Relaxed structures: R-3m Sb(0001) on Im-3m W(111)

7 cells of Sb(0001) on 7 of W(111), with [14-50] along [2-31]; the film is strained by +3.2% and +3.2% in the plane and −4.3% along its normal. The learned potential PET-MAD placed the film on the substrate, for up to three pairs of terminations. DFT then relaxed up to 6 Å on each side of the interface, with the rest of the substrate held and the rest of the film rigid, and the same atoms of each slab alone.

The interface (Sb56W91), relaxed in r2SCAN+rVV10:
147
Lattice="-2.2336 11.6064 0 -8.9346 -7.7376 0 0 0 38.4" pbc="T T F"
W -6.696 -3.872 6.977
W -8.93 -0.004 6.977
W -4.463 -0.004 6.977
W -11.163 3.865 6.977
W -6.696 3.865 6.977
W -2.229 3.865 6.977
W -4.463 7.734 6.977
W -8.928 -2.583 7.707
W -4.461 -2.583 7.707
W -6.694 1.285 7.707
W -2.227 1.286 7.707
W -8.928 5.154 7.707
W -4.461 5.154 7.707
W -2.227 9.023 7.707
W -8.93 -5.164 8.495
W -6.697 -1.295 8.495
W -2.229 -1.295 8.495
W -8.93 2.573 8.495
W -4.463 2.573 8.495
W -6.697 6.442 8.495
W -2.229 6.442 8.495
W -6.697 -3.871 9.464
W -8.931 -0.002 9.464
W -4.463 -0.002 9.464
W -11.164 3.867 9.464
W -6.697 3.867 9.464
W -2.23 3.867 9.464
W -4.463 7.735 9.464
W -8.932 -2.581 10.38
W -4.464 -2.581 10.38
W -6.698 1.288 10.38
W -2.231 1.288 10.38
W -8.932 5.157 10.38
W -4.464 5.156 10.38
W -2.231 9.025 10.38
W -8.933 -5.159 11.29
W -6.699 -1.29 11.29
W -2.232 -1.29 11.29
W -8.933 2.578 11.29
W -4.465 2.578 11.29
W -6.699 6.447 11.29
W -2.232 6.447 11.29
W -6.701 -3.869 12.213
W -8.935 0 12.213
W -4.467 0 12.213
W 0 0 12.213
W -6.701 3.869 12.213
W -2.234 3.869 12.213
W -4.467 7.738 12.213
W -8.928 -2.586 13.144
W -4.47 -2.584 13.135
W -6.703 1.293 13.133
W -2.227 1.285 13.134
W -8.936 5.158 13.142
W -4.471 5.157 13.138
W -2.231 9.034 13.144
W -6.706 -1.291 14.035
W -2.232 -1.287 14.04
W -8.933 2.587 14.045
W -4.468 2.579 14.032
W -6.713 6.452 14.036
W -2.23 6.451 14
W -8.933 -5.166 14.05
W -4.474 -0.004 14.946
W -4.465 7.739 14.95
W -6.712 -3.876 14.987
W -8.932 -0.004 14.957
W -11.166 3.865 14.988
W -6.699 3.872 14.964
W -2.229 3.863 14.956
W -4.476 -2.581 15.814
W -6.706 1.283 15.827
W -2.234 1.284 15.814
W -8.942 5.159 15.849
W -4.464 5.167 15.828
W -8.933 -2.591 15.854
W -2.233 9.035 15.854
W -2.228 6.446 16.673
W -8.939 -5.167 16.821
W -6.733 -1.307 16.796
W -2.217 -1.307 16.809
W -8.94 2.557 16.783
W -4.444 2.588 16.774
W -6.713 6.473 16.767
W -8.976 -0.018 17.627
W -4.509 -0.023 17.579
W -6.585 3.911 17.586
W -2.264 3.918 17.626
W -4.427 7.718 17.602
W -6.77 -3.85 17.745
W -2.239 11.515 17.735
Sb -2.365 1.272 18.625
Sb -4.403 -2.565 18.663
Sb -6.713 1.419 18.684
Sb -8.84 4.97 18.671
Sb -2.243 6.518 19.337
Sb -5.646 6.001 19.382
Sb -9.13 -4.05 19.458
Sb -7.648 -1.572 19.515
Sb -3.575 9.579 19.53
Sb -9.714 1.872 19.564
Sb -4.294 3.571 19.57
Sb -5.885 -4.473 20.508
Sb -4.924 -0.172 20.477
Sb -0.292 0.915 20.546
Sb -2.297 -0.596 22.68
Sb -5.773 2.126 22.718
Sb -1.647 3.804 22.749
Sb -6.404 -2.283 22.771
Sb -9.917 0.486 22.759
Sb -9.262 4.912 22.768
Sb -5.12 6.575 22.791
Sb -8.008 -4.306 24.221
Sb -3.86 -2.647 24.221
Sb -7.369 0.116 24.221
Sb -3.221 1.774 24.221
Sb -10.88 2.879 24.221
Sb -6.731 4.537 24.221
Sb -2.583 6.196 24.221
Sb -5.458 -4.675 26.376
Sb -8.968 -1.911 26.376
Sb -4.82 -0.253 26.376
Sb -0.672 1.405 26.376
Sb -8.33 2.51 26.376
Sb -4.182 4.168 26.376
Sb -3.544 8.59 26.376
Sb -6.416 -2.28 27.807
Sb -2.267 -0.622 27.807
Sb -9.926 0.484 27.807
Sb -5.777 2.142 27.807
Sb -1.629 3.8 27.807
Sb -9.287 4.905 27.807
Sb -5.139 6.563 27.807
Sb -8.011 -4.306 30.072
Sb -3.862 -2.648 30.072
Sb -7.372 0.115 30.072
Sb -3.224 1.774 30.072
Sb -10.882 2.879 30.072
Sb -6.734 4.537 30.072
Sb -2.586 6.195 30.072
Sb -5.458 -4.677 31.513
Sb -8.968 -1.914 31.513
Sb -4.82 -0.256 31.513
Sb -0.672 1.402 31.513
Sb -8.33 2.508 31.513
Sb -4.182 4.166 31.513
Sb -3.543 8.587 31.513

The strained slab of R-3m Sb(0001) alone (Sb56), relaxed in r2SCAN+rVV10:
56
Lattice="-2.2336 11.6064 0 -8.9346 -7.7376 0 0 0 25.6" pbc="T T F"
Sb -7.963 -4.316 6.554
Sb -3.815 -2.658 6.554
Sb -7.325 0.106 6.554
Sb -3.177 1.764 6.554
Sb -10.835 2.869 6.554
Sb -6.687 4.527 6.554
Sb -2.539 6.186 6.554
Sb -8.916 -1.922 8.029
Sb -4.768 -0.264 8.029
Sb -0.62 1.394 8.029
Sb -8.278 2.499 8.029
Sb -4.13 4.157 8.029
Sb -7.64 6.921 8.029
Sb -3.492 8.579 8.029
Sb -6.378 -2.288 10.272
Sb -2.229 -0.63 10.272
Sb -9.888 0.475 10.272
Sb -5.739 2.133 10.272
Sb -1.591 3.791 10.272
Sb -9.249 4.897 10.272
Sb -5.101 6.555 10.272
Sb -7.966 -4.319 11.718
Sb -3.818 -2.661 11.718
Sb -7.328 0.103 11.718
Sb -3.18 1.761 11.718
Sb -10.838 2.866 11.718
Sb -6.69 4.524 11.718
Sb -2.542 6.182 11.718
Sb -5.417 -4.688 13.872
Sb -8.927 -1.925 13.872
Sb -4.779 -0.267 13.872
Sb -0.63 1.391 13.872
Sb -8.289 2.497 13.872
Sb -4.141 4.155 13.872
Sb -3.502 8.576 13.872
Sb -6.374 -2.293 15.303
Sb -2.226 -0.635 15.303
Sb -9.884 0.471 15.303
Sb -5.736 2.129 15.303
Sb -1.588 3.787 15.303
Sb -9.246 4.892 15.303
Sb -5.098 6.55 15.303
Sb -7.969 -4.319 17.568
Sb -3.821 -2.661 17.568
Sb -7.331 0.102 17.568
Sb -3.183 1.76 17.568
Sb -10.841 2.866 17.568
Sb -6.693 4.524 17.568
Sb -2.545 6.182 17.568
Sb -5.417 -4.69 19.009
Sb -8.927 -1.927 19.009
Sb -4.779 -0.269 19.009
Sb -0.63 1.389 19.009
Sb -8.289 2.494 19.009
Sb -4.14 4.152 19.009
Sb -3.502 8.574 19.009
